Relaxed structures: amorphous SiO2/HfO2 with an oxide layer of 75% Sc and 25% Te

Each slab has the added oxide between SiO2 below and HfO2 above. Learned potentials melted, quenched and relaxed it. DFT then relaxed only its middle, for up to 12 steps.

A slab (Hf24O109Sc6Si24Te2), relaxed in r2SCAN:
165
Lattice="10.5 0 0 0 10.5 0 0 0 29" pbc="T T F"
O 4.976 3.59 5.252
O 7.311 4.863 5.303
O 5.118 6.359 5.312
O 6.064 8.851 5.364
O 5.819 0.955 5.453
O 8.28 0.032 5.584
O 0.345 1.408 5.63
O 8.697 2.614 5.558
O 3.318 1.573 5.73
Si 5.746 4.946 5.768
Si 4.845 2.131 6.004
Si 5.002 7.804 6.042
O 3.46 8.271 5.967
Si 6.719 10.214 5.989
Si 9.296 1.217 6.134
Si 8.514 4.124 6.115
O 9.864 5.05 6.061
Si 1.825 1.175 6.308
O 1.703 10.051 6.313
O 1.164 7.209 6.519
Si 2.095 8.552 6.794
Si 0.31 5.913 7.093
O 5.679 4.941 7.401
O 5.481 2.404 7.514
O 1.847 2.175 7.596
O 7.958 3.794 7.612
O 5.318 7.782 7.642
O 6.62 9.999 7.626
O 9.252 0.925 7.763
O 1.253 4.799 7.825
Si 6.4 3.652 8.085
O 9.771 6.56 8.118
O 2.117 8.838 8.392
Si 1.799 3.466 8.574
Si 5.643 9.071 8.575
O 8.858 8.914 8.792
O 4.357 10.012 8.893
Si 9.036 0.021 9.056
O 3.286 3.817 9.147
Si 9.431 7.517 9.386
O 5.972 3.788 9.649
Si 3.031 9.385 9.609
O 10.369 0.27 9.922
O 7.817 0.699 9.888
O 1.046 2.714 9.854
O 6.216 8.572 9.947
Si 4.455 3.993 10.278
O 8.227 6.946 10.297
O 2.337 0.148 10.398
O 0.175 7.766 10.396
Si 1.043 1.194 10.508
O 3.408 8.12 10.561
O 4.274 5.503 10.886
Si 7.198 7.956 11.065
Si 7.464 0.366 11.438
O 4.329 2.876 11.451
Si 3.43 6.756 11.501
O 5.918 0.708 11.682
O 1.863 6.261 11.653
O 7.914 9.321 11.666
Si 0.662 7.353 11.893
O 0.828 1.362 12.101
O 6.412 7.221 12.199
O 8.363 1.294 12.443
Te 9.202 2.997 12.364
Si 4.875 1.695 12.474
O 7.743 4.072 12.683
O 1.403 8.562 12.722
O 9.952 6.759 12.793
O 3.682 0.738 12.973
O 3.902 7.161 12.999
Sc 1.933 0.022 13.081
O 5.577 2.391 13.734
Sc 5.819 7.68 14.012
O 9.803 2.855 14.148
Sc 6.306 4.343 14.13
O 7.754 8.595 14.424
Sc 2.516 7.676 14.469
Hf 9.079 6.942 14.559
O 6.877 6.171 14.668
O 2.005 9.884 15.062
O 2.585 5.845 15.165
O 4.265 8.351 15.265
O 7.446 3.295 15.412
Si 9.039 3.573 15.44
O 9.364 5.155 15.392
O 0.119 7.856 15.411
O 6.454 0.174 15.482
O 4.739 3.97 15.542
Si 7.714 9.702 15.639
O 9.158 10.422 15.734
Sc 5.829 1.994 15.903
Te 3.034 4.43 16.282
Hf 0.404 9.814 16.406
Sc 3.649 9.781 16.468
O 9.664 2.968 16.787
O 4.17 1.198 16.869
O 7.444 8.707 16.93
O 0.975 0.928 17.467
O 1.161 5.3 17.629
O 3.908 5.461 17.587
O 2.172 8.747 17.637
O 10.1 8.731 17.891
O 6.284 2.263 17.989
O 4.761 9.143 18.145
Hf 10.099 4.209 18.23
Hf 0.935 7.162 18.354
Hf 6.381 7.969 18.366
O 6.36 5.973 18.627
O 9.394 6.056 18.556
Hf 4.434 1.759 18.815
O 2.925 2.993 18.854
O 8.254 0.43 19.17
Hf 1.399 1.628 19.216
O 8.261 3.859 19.449
O 3.009 0.35 19.478
Hf 4.389 5.548 19.477
O 2.652 6.964 19.507
Hf 3.43 8.833 19.602
Hf 9.342 9.342 19.61
Hf 7.304 2.005 19.671
O 7.789 7.91 19.747
O 0.381 3.359 19.794
Hf 7.989 5.771 19.871
O 0.249 0.243 20.133
O 5.681 0.748 20.096
O 5.353 3.874 20.082
O 5.059 7.492 20.071
O 0.149 7.66 20.125
O 4.036 2.164 21.699
O 9.287 2.159 21.698
O 4.038 5.656 21.693
O 9.286 5.662 21.693
O 4.036 9.173 21.691
O 9.284 9.172 21.689
O 1.311 2.162 21.897
O 6.562 2.158 21.887
O 1.308 5.659 21.89
O 6.56 5.655 21.894
O 1.309 9.163 21.887
O 6.558 9.158 21.891
Hf 0.193 0.412 22.182
Hf 5.443 0.409 22.179
Hf 0.195 3.908 22.185
Hf 5.443 3.905 22.184
Hf 0.196 7.412 22.177
Hf 5.449 7.407 22.181
Hf 2.779 2.16 23.285
Hf 8.026 2.156 23.28
Hf 2.781 5.659 23.276
Hf 8.031 5.655 23.279
Hf 2.78 9.163 23.274
Hf 8.031 9.16 23.276
O 4.073 7.412 23.646
O 9.323 7.413 23.646
O 1.627 0.409 23.708
O 4.069 0.412 23.653
O 6.876 0.409 23.705
O 9.318 0.408 23.654
O 1.63 3.913 23.711
O 4.071 3.91 23.657
O 6.879 3.904 23.709
O 9.319 3.911 23.653
O 1.634 7.411 23.699
O 6.884 7.407 23.705

A slab (Hf24O109Sc6Si24Te2), relaxed in r2SCAN:
165
Lattice="10.5 0 0 0 10.5 0 0 0 30" pbc="T T F"
O 4.485 0.013 5.259
O 4.401 7.62 5.322
O 4.502 2.638 5.805
O 2.312 8.982 5.899
Si 3.951 9.093 5.858
O 3.802 5.15 6.001
Si 5.057 1.201 6.256
O 6.688 1.162 6.421
O 2.048 3.235 6.633
Si 3.596 3.694 6.649
Si 4.222 6.594 6.602
O 0.42 6.954 7.036
Si 1.615 8.083 7.108
O 8.996 0.065 7.308
O 10.227 4.294 7.259
O 5.656 6.439 7.345
O 4.698 9.013 7.322
O 8.428 6.353 7.534
O 2.917 7.122 7.517
Si 7.608 0.792 7.737
Si 0.862 3.185 7.734
O 4.47 0.941 7.773
Si 9.959 5.845 7.775
O 0.477 1.61 7.916
O 0.916 9.347 7.909
Si 10.395 0.1 8.17
O 4.059 3.789 8.197
Si 6.963 6.134 8.237
O 6.933 4.547 8.527
Si 5.059 10.08 8.469
O 8.03 2.126 8.608
O 6.671 10.283 8.636
O 1.39 3.783 9.16
Si 7.137 3.227 9.397
O 10.188 5.662 9.428
O 6.877 7.101 9.532
O 5.732 2.496 9.702
Si 4.264 3.189 9.66
O 10.167 0.114 9.752
O 4.361 9.726 9.884
Si 0.55 4.554 10.341
O 3.304 2.07 10.361
O 4.333 4.491 10.649
O 8.901 8.54 10.554
O 7.694 3.775 10.8
Si 7.428 7.978 10.76
O 6.543 9.26 11.124
Si 9.83 9.782 11.073
O 10.344 3.419 11.255
O 1.53 5.386 11.357
Si 5.019 9.673 11.381
O 0.612 9.072 11.756
Si 3.531 1.594 11.911
O 4.97 0.704 12.023
O 9.248 0.334 12.132
O 7.292 7.026 12.091
Si 4.426 4.379 12.252
Si 7.41 3.876 12.377
O 4.396 8.726 12.513
Sc 9.76 2.125 12.62
O 2.46 0.715 12.656
O 3.882 2.947 12.742
O 5.962 4.502 12.749
O 9.85 7.056 12.813
Si 1.956 5.749 12.882
O 7.673 2.423 13.005
O 8.506 4.864 13.039
O 3.587 5.511 13.02
Si 0.5 8.17 13.088
Si 8.422 6.474 13.162
O 1.877 7.331 13.195
Sc 5.758 7.869 13.897
O 1.141 4.921 13.997
Sc 6.525 0.986 14.114
O 6.655 9.579 14.07
Sc 3.537 10.144 14.114
O 7.767 6.935 14.532
O 0.219 8.931 14.453
O 10.143 2.321 14.662
O 4.705 1.042 15.017
O 4.436 8.622 15.228
O 5.498 6.288 15.462
O 2.313 10.421 15.617
O 7.798 1.368 15.65
Hf 0.627 4.011 15.683
Te 4.855 4.383 15.814
Si 9.338 1.651 15.962
O 2.315 3.151 16.008
Hf 0.841 9.186 16.33
O 9.184 5.203 16.384
Hf 7.564 6.361 16.507
O 7.98 8.518 16.642
O 10.031 0.353 16.698
Sc 3.998 7.388 16.715
O 1.972 7.545 16.691
Sc 3.359 1.249 16.76
O 6.532 4.46 16.794
Te 6.402 9.612 16.786
O 3.634 5.345 16.882
O 9.84 2.765 17.082
O 4.532 3.044 17.401
O 1.016 4.925 17.555
O 5.795 8.005 17.719
O 10.332 8.145 17.873
O 1.637 10.083 18.067
O 2.069 2.002 18.184
O 4.539 0.085 18.267
Hf 2.652 3.923 18.282
Hf 9.454 4.681 18.443
O 8.231 6.573 18.393
O 7.318 10.274 18.352
Hf 0.256 1.166 18.612
Hf 1.479 6.998 18.697
O 3.46 8.012 18.692
Hf 5.988 3.86 18.789
Hf 8.659 8.558 18.829
O 5.473 5.707 19.069
O 7.811 4.178 19.286
O 2.839 5.668 19.521
O 9.898 2.734 19.575
Hf 2.761 9.698 19.614
O 10.482 5.9 19.725
O 9.608 10.232 19.656
Hf 5.917 0.258 19.839
O 6.357 2.144 19.892
Hf 5.161 7.378 19.966
O 1.654 3.625 20.092
O 4.372 3.518 20.199
O 1.284 8.396 20.246
O 6.612 8.819 20.39
O 1.308 0.826 20.502
O 4.005 0.414 20.757
O 9.114 7.963 20.838
O 3.774 8.214 21.228
Hf 2.921 4.557 21.34
Hf 0.249 2.799 21.368
Hf 10.286 9.747 21.591
Hf 10.369 6.383 21.717
O 6.11 6.639 21.701
Hf 5.586 2.781 21.794
O 6.418 0.708 21.866
O 1.874 6.078 22.011
Hf 2.777 0.987 22.246
O 9.967 4.412 22.292
Hf 7.64 8.03 22.328
O 9.926 1.244 22.389
O 2.025 2.915 22.418
O 4.659 4.539 22.52
O 1.492 10.042 22.55
O 7.447 3.119 22.584
O 0.405 7.953 22.798
Hf 2.497 8.111 22.801
O 8.582 9.709 22.945
O 8.703 6.452 23.034
O 4.494 1.729 23.07
Hf 8.215 1.368 23.504
Hf 5.301 6.252 23.543
O 3.614 9.843 23.502
Hf 5.533 10.294 23.483
Hf 8.339 4.495 23.719
O 6.099 8.323 23.654
O 3.547 6.983 24.046
O 6.685 5.253 24.517
O 8.938 2.839 24.623
O 6.773 0.676 24.674

A slab (Hf24O109Sc6Si24Te2), relaxed in r2SCAN:
165
Lattice="10.5 0 0 0 10.5 0 0 0 29" pbc="T T F"
O 0.985 2.749 5.178
O 1.237 5.369 5.305
O 4.037 5.784 5.376
O 2.299 7.861 5.53
O 2.121 0.061 5.552
O 10.129 0.573 5.553
O 9.185 4.072 5.761
Si 1.067 1.28 5.888
O 7.373 2.01 5.94
Si 0.334 4.105 5.875
O 6.572 4.59 5.864
Si 2.515 6.272 5.853
O 6.233 7.219 5.924
O 8.583 8.67 5.858
Si 5.492 5.781 6.19
Si 7.741 3.559 6.392
Si 1.964 9.177 6.427
O 6.373 9.893 6.397
Si 9.562 9.841 6.466
Si 7.108 8.425 6.556
Si 7.122 0.737 6.955
O 0.416 9.106 6.977
O 8.574 0.166 7.482
O 1.441 1.63 7.456
O 0.587 4.054 7.476
O 2.531 6.176 7.471
O 5.068 5.57 7.75
O 2.905 9.26 7.753
O 7.752 3.458 8.047
O 3.155 3.699 8.021
O 7.347 8.009 8.116
O 6.284 1.317 8.212
Si 1.657 3.068 8.193
Si 3.575 5.255 8.305
Si 7.064 2.448 9.075
Si 2.91 8.874 9.34
O 8.715 6.097 9.392
Si 8.188 7.658 9.419
O 4.218 7.911 9.5
O 9.501 8.598 9.543
O 1.522 8.113 9.688
O 8.17 1.559 9.842
O 1.467 2.847 9.778
O 3.393 5.53 9.9
O 6.3 3.447 10.08
Si 4.16 6.751 10.649
Si 0.185 8.186 10.573
O 3.015 9.837 10.703
Si 9.339 5.58 10.815
O 7.402 7.863 10.833
O 10.085 4.177 10.874
Si 0.618 2.958 11.146
O 5.558 6.158 11.116
O 10.42 6.724 11.236
O 5.609 1.473 11.4
Si 8.627 1.466 11.371
O 10.241 1.594 11.351
Si 6.294 2.957 11.631
O 8.085 5.539 11.847
Si 6.908 6.661 11.831
O 0.19 9.226 11.827
O 3.436 7.497 11.929
O 8.384 0.037 12.099
O 7.841 2.664 12.128
Si 3.408 9.121 12.163
O 1.417 2.961 12.541
O 4.889 9.702 12.531
O 5.492 3.892 12.617
Si 5.068 0.807 12.763
Si 9.572 9.763 12.89
O 3.671 1.549 13.17
O 6.608 7.078 13.347
Sc 1.715 1.055 13.435
O 2.493 9.536 13.451
O 8.88 8.521 13.689
O 6.139 1.248 13.874
O 10.309 0.232 13.973
Sc 4.257 3.494 14.035
Te 7.141 8.517 14.541
O 2.396 4.116 14.739
Te 0.516 4.506 14.784
O 4.736 5.033 15.252
O 1.969 0.958 15.422
O 1.022 6.084 15.646
O 4.69 10.21 15.629
Hf 2.911 9.475 15.734
O 7.919 10.368 15.683
Hf 6.142 1.006 15.841
O 4.442 2.479 15.91
O 7.731 7.442 15.904
Sc 3.067 5.846 16.041
Sc 9.863 0.04 16.058
O 3.821 7.671 16.069
O 0.459 3.27 16.188
O 0.756 9.047 16.372
O 7.114 2.821 16.452
Hf 2.465 2.575 16.664
Sc 5.475 4.085 16.826
O 3.277 4.359 17.565
O 9.428 1.141 17.816
O 6.023 6 17.817
O 3.114 9.409 17.756
O 6.241 0.808 17.921
O 9.669 6.33 17.917
Sc 7.811 7.414 17.914
O 2.438 6.741 18.045
Hf 0.568 7.84 17.982
O 2.508 1.464 18.138
Hf 7.672 2.237 18.297
Hf 4.37 7.783 18.271
O 9.213 8.89 18.308
O 6.234 8.618 18.387
O 5.839 3.395 18.751
O 0.893 4.042 19.158
O 8.225 3.879 19.328
Hf 2.45 5.211 19.403
O 0.968 9.197 19.389
Hf 2.634 0.008 19.489
Hf 9.785 5.131 19.524
Hf 9.801 10.49 19.497
Hf 6.309 5.094 19.584
Hf 5.874 10.268 19.591
O 4.403 6.149 19.884
O 4.225 8.996 19.868
O 7.844 0.86 19.975
O 7.886 6.409 19.955
O 0.874 6.462 20.025
O 4.394 1.045 20.057
O 0.861 1.089 20.086
O 2.621 5.158 21.661
O 6.13 5.163 21.657
O 9.628 5.162 21.663
O 2.623 10.406 21.659
O 6.132 10.409 21.657
O 9.633 10.409 21.653
O 6.128 2.434 21.849
O 6.135 7.686 21.848
O 2.626 2.43 21.859
O 9.627 2.436 21.851
O 2.636 7.683 21.856
O 9.638 7.684 21.856
Hf 0.875 1.316 22.142
Hf 4.378 1.318 22.144
Hf 7.88 1.318 22.138
Hf 0.885 6.566 22.149
Hf 4.385 6.569 22.143
Hf 7.884 6.569 22.143
Hf 2.627 3.901 23.244
Hf 6.13 3.903 23.238
Hf 9.627 3.902 23.244
Hf 2.636 9.152 23.244
Hf 6.138 9.151 23.239
Hf 9.638 9.154 23.24
O 0.879 5.191 23.621
O 4.377 5.193 23.61
O 7.876 5.194 23.616
O 0.879 10.44 23.614
O 4.381 10.443 23.613
O 7.889 10.443 23.608
O 0.873 2.749 23.671
O 4.381 2.753 23.669
O 7.877 2.752 23.667
O 0.889 7.999 23.676
O 4.391 8.001 23.671
O 7.884 8.002 23.669

A slab (Hf24O109Sc6Si24Te2), relaxed in r2SCAN:
165
Lattice="10.5 0 0 0 10.5 0 0 0 29" pbc="T T F"
O 3.092 10.142 5.345
O 5.09 1.649 5.362
O 2.459 2.173 5.378
O 7.808 2.2 5.627
O 2.63 7.328 5.652
Si 3.602 1.123 5.848
O 10.441 2.784 5.942
O 6.095 4.151 5.889
O 2.141 4.635 6.035
O 9.418 0.23 6.106
Si 6.279 2.517 6.079
O 0.182 6.115 6.098
Si 3.26 8.761 6.195
Si 1.507 3.139 6.274
Si 9.194 1.832 6.404
Si 1.749 6.162 6.428
O 4.846 8.746 6.419
O 8.343 5.433 6.535
O 9.32 8.074 6.662
O 6.265 6.781 6.834
Si 6.777 5.261 6.879
Si 9.443 6.507 7.034
O 7.219 9.412 6.957
Si 8.832 9.543 7.058
Si 6.088 8.315 7.325
O 3.617 1.126 7.478
O 6.202 2.205 7.678
O 2.619 8.9 7.673
O 1.699 2.822 7.869
O 8.988 1.961 8.028
O 1.749 6.509 8.035
O 6.53 4.688 8.379
Si 3.077 2.262 8.505
O 4.138 3.494 8.606
O 9.324 9.931 8.557
O 9.465 6.393 8.665
Si 2.61 7.685 8.747
Si 5.746 3.326 8.756
O 5.972 8.357 8.957
O 3.969 6.852 9.061
Si 9.425 1.003 9.271
O 0.134 1.952 9.918
O 9.372 4.24 9.938
O 2.928 1.6 9.953
Si 8.973 5.806 10.05
O 1.83 7.981 10.148
O 6.072 2.727 10.186
O 1.703 4.281 10.197
O 7.431 6.283 10.193
Si 6.406 7.541 10.295
Si 0.282 3.534 10.415
Sc 3.414 5.359 10.474
O 8.446 0.921 10.588
O 5.233 6.961 11.24
O 7.137 8.695 11.19
O 1.041 10.274 11.235
O 9.761 6.414 11.309
Si 1.579 8.803 11.518
Hf 2.732 0.832 11.727
Si 5.549 2.556 11.711
O 4.616 3.897 11.932
O 0.048 3.604 12.041
Si 8.213 1.24 12.136
O 4.674 1.263 12.088
O 3.072 9.207 12.169
O 3.061 6.032 12.338
O 7.051 2.34 12.428
O 0.728 8.02 12.646
Si 9.975 6.999 12.789
Sc 4.263 7.6 12.763
Si 7.424 8.811 12.757
O 7.86 10.367 12.971
O 1.743 1.925 13.07
O 9.483 1.565 13.165
Si 0.283 2.599 13.244
O 8.612 7.818 13.217
Sc 3.701 4.654 13.673
O 6.073 8.546 13.65
O 10.222 5.864 13.885
O 4.959 6.249 14.208
Te 6.68 5.369 14.268
O 5.554 3.86 14.527
O 0.094 3.25 14.725
O 6.129 0.628 14.922
O 2.217 4.964 14.942
Sc 8.223 0.729 15.046
Te 0.473 4.944 15.531
Hf 5.803 9.308 15.597
O 7.842 2.429 15.821
O 7.902 9.448 15.795
Sc 5.703 2.35 15.898
O 7.24 5.904 15.902
O 3.883 9.358 16.026
O 3.752 2.276 16.072
O 1.1 3.827 17.265
O 9.229 0.683 17.432
O 1.126 7.997 17.373
O 6.254 8.238 17.377
O 6.31 3.678 17.487
O 1.759 0.646 17.596
O 6.519 0.696 17.56
Hf 2.665 2.543 17.63
O 9.037 4.146 17.648
Hf 2.641 9.219 17.617
O 8.955 7.682 17.713
Hf 8.05 2.41 17.872
Sc 8.089 5.901 17.857
Hf 8.059 9.449 17.859
O 3.573 4.512 17.984
O 3.607 7.279 17.96
Si 3.157 5.907 18.703
O 4.246 2.244 18.969
Hf 0.072 7.742 19.042
O 4.242 9.554 18.97
Hf 0.252 0.659 19.059
Hf 0.068 4.09 19.082
Hf 5.344 4.072 19.146
Hf 5.366 7.739 19.117
Hf 5.432 0.645 19.219
O 6.729 5.946 19.334
O 9.664 5.898 19.323
O 9.539 9.515 19.337
O 9.538 2.342 19.352
O 1.697 5.901 19.408
O 1.56 2.482 19.534
O 6.787 2.413 19.62
O 1.574 9.389 19.553
O 6.789 9.399 19.594
O 4.335 5.916 19.82
O 0.455 0.675 21.213
O 5.704 0.67 21.225
O 0.45 4.17 21.214
O 5.7 4.165 21.227
O 0.452 7.672 21.215
O 5.701 7.661 21.226
O 2.984 0.669 21.409
O 8.232 0.668 21.419
O 2.98 4.174 21.411
O 8.227 4.165 21.427
O 2.982 7.672 21.411
O 8.23 7.667 21.422
Hf 1.866 2.421 21.692
Hf 7.116 2.415 21.713
Hf 1.865 5.922 21.695
Hf 7.115 5.916 21.713
Hf 1.867 9.422 21.695
Hf 7.119 9.417 21.709
Hf 4.45 0.668 22.806
Hf 9.708 0.668 22.804
Hf 4.449 4.169 22.807
Hf 9.707 4.166 22.805
Hf 4.449 7.668 22.807
Hf 9.706 7.668 22.805
O 0.503 2.421 23.171
O 3.303 2.42 23.222
O 5.745 2.415 23.186
O 8.56 2.415 23.239
O 0.502 5.919 23.172
O 3.303 5.922 23.227
O 5.746 5.913 23.186
O 8.561 5.919 23.235
O 0.501 9.423 23.17
O 3.302 9.42 23.229
O 5.745 9.418 23.176
O 8.559 9.419 23.235

A slab (Hf24O109Sc6Si24Te2), relaxed in r2SCAN:
165
Lattice="10.5 0 0 0 10.5 0 0 0 29" pbc="T T F"
O 4.387 8.602 5.328
O 2.157 7.042 5.468
O 7.006 9.18 5.493
O 1.742 9.541 5.546
O 4.971 0.527 5.739
O 9.665 8.575 5.756
Si 2.89 8.423 5.904
Si 5.517 9.542 6.045
O 10.315 5.756 6.148
O 5.868 2.868 6.183
O 2.182 4.626 6.208
O 10.125 0.453 6.276
O 7.888 6.806 6.252
Si 8.16 8.385 6.327
O 8.047 4.34 6.353
Si 1.388 6 6.445
Si 0.329 9.527 6.366
O 3.144 2.26 6.491
Si 4.702 1.822 6.65
O 0.4 2.81 6.667
Si 8.85 5.644 6.817
Si 1.938 3.24 6.971
Si 7.188 3.207 7.074
Si 9.874 1.693 7.248
O 8.286 2.009 7.23
O 3.113 8.473 7.521
O 5.635 9.435 7.658
O 8.072 8.752 7.921
O 0.643 9.047 7.904
O 1.496 6.551 7.977
O 4.987 1.571 8.242
O 8.966 5.626 8.44
Si 1.843 8.073 8.445
O 6.578 3.609 8.544
O 1.97 3.516 8.556
O 10.328 1.296 8.732
Si 6.776 9.222 8.785
Si 5.468 2.692 9.322
O 7.19 0.126 9.446
O 4.161 3.414 9.912
Si 2.584 3.06 9.966
Si 9.222 5.94 10.031
O 2.103 8.183 10.013
O 6.4 8.207 9.963
O 2.13 1.482 10.087
Si 0.51 1.207 10.182
O 10.278 7.145 10.269
O 6.133 2.076 10.677
O 9.837 4.688 10.82
O 7.829 6.292 10.847
Si 6.873 0.659 10.921
O 0.196 10.309 10.921
Si 1.163 7.408 11.101
O 10.35 2.289 11.154
O 1.898 3.845 11.176
Si 6.881 7.54 11.354
Si 0.353 3.737 11.681
O 8.192 0.79 11.865
O 1.929 6.303 11.918
O 6.163 10.115 11.921
O 5.591 7.109 12.207
O 0.8 8.392 12.382
O 7.895 8.369 12.422
Si 0.346 9.947 12.485
Te 7.334 3.726 12.62
O 5.65 4.629 12.775
Si 7.801 10.015 12.899
O 1.554 0.195 13.248
O 0.168 3.773 13.248
Si 5.344 6.108 13.491
O 9.511 9.998 13.466
O 8.232 4.891 13.78
Sc 1.81 6.933 13.839
O 10.427 6.322 13.924
O 6.922 2.592 14.016
Te 5.334 0.904 14.092
O 3.851 6.094 14.126
O 3.97 9.928 14.2
Sc 8.643 7.032 14.26
O 6.963 10.33 14.294
O 6.496 6.447 14.601
Si 2.419 10.166 14.571
O 1.689 8.734 14.984
Hf 10.476 4.515 15.101
O 1.753 3.544 15.453
O 8.836 8.507 15.611
Sc 10.347 9.787 15.698
O 1.942 0.614 15.761
O 4.99 1.249 15.849
O 8.916 3.319 15.775
O 5.333 4.1 15.815
Sc 3.416 4.708 15.791
Hf 7.242 4.664 15.764
O 1.618 6.114 15.827
O 8.989 5.957 16.042
Sc 1.728 2.199 17.041
O 10.119 0.696 17.079
Hf 1.964 7.418 17.344
O 3.771 6.084 17.375
O 6.843 6.221 17.358
O 0.181 8.547 17.394
O 7.185 1.139 17.472
Sc 5.449 2.372 17.482
O 3.443 3.318 17.502
Hf 8.595 7.571 17.472
O 3.589 8.683 17.502
O 0.157 3.455 17.581
O 7.178 3.648 17.578
O 6.901 8.745 17.583
Hf 8.835 2.276 17.725
Hf 5.276 7.479 17.979
O 1.859 0.74 18.636
O 1.578 6.073 18.725
O 5.076 0.764 18.802
O 8.96 6.018 18.838
Hf 7.034 10.274 18.945
Hf 3.578 4.702 19.026
Hf 0.056 10.087 18.957
Hf 3.462 10.079 19.049
Hf 0.105 4.743 19.1
Hf 7.08 4.973 19.087
O 8.911 0.819 19.294
O 8.832 8.777 19.293
O 5.32 3.578 19.412
O 5.32 6.1 19.415
O 8.804 3.534 19.498
O 1.78 8.794 19.494
O 5.272 8.807 19.532
O 1.86 3.661 19.593
O 0.06 4.708 21.143
O 3.56 4.709 21.145
O 7.062 4.705 21.144
O 0.068 9.959 21.139
O 3.567 9.954 21.14
O 7.062 9.958 21.142
O 0.061 2.183 21.337
O 3.563 2.181 21.33
O 7.059 2.18 21.335
O 0.057 7.432 21.338
O 3.561 7.429 21.34
O 7.065 7.427 21.332
Hf 1.812 3.298 21.623
Hf 5.31 3.3 21.625
Hf 8.809 3.298 21.625
Hf 1.81 8.545 21.623
Hf 5.314 8.546 21.624
Hf 8.811 8.548 21.623
Hf 0.063 0.71 22.723
Hf 3.564 0.71 22.721
Hf 7.06 0.712 22.726
Hf 0.056 5.96 22.729
Hf 3.558 5.96 22.73
Hf 7.061 5.962 22.727
O 1.815 1.856 23.147
O 1.809 4.664 23.099
O 5.308 4.668 23.1
O 8.809 4.668 23.099
O 1.816 9.914 23.094
O 5.315 9.917 23.096
O 8.815 9.921 23.091
O 5.309 1.861 23.153
O 8.809 1.861 23.152
O 1.805 7.106 23.153
O 5.314 7.109 23.151
O 8.807 7.112 23.158
